Relaxed crystal structures

MnPt (P4/mmm), relaxed in PBE:
{"group": "P4/mmm", "cell": {"a": 2.806, "c": 3.715}, "sites": [["Mn", "1a", 0, 0, 0], ["Pt", "1d", 0.5, 0.5, 0.5]]}

Mn4NiPt3 (P4/mmm), relaxed in PBE:
{"group": "P4/mmm", "cell": {"a": 5.5, "c": 3.688}, "sites": [["Mn", "4k", 0.2417, 0.2417, 0.5], ["Ni", "1a", 0, 0, 0], ["Pt", "1c", 0.5, 0.5, 0], ["Pt", "2f", 0, 0.5, 0]]}
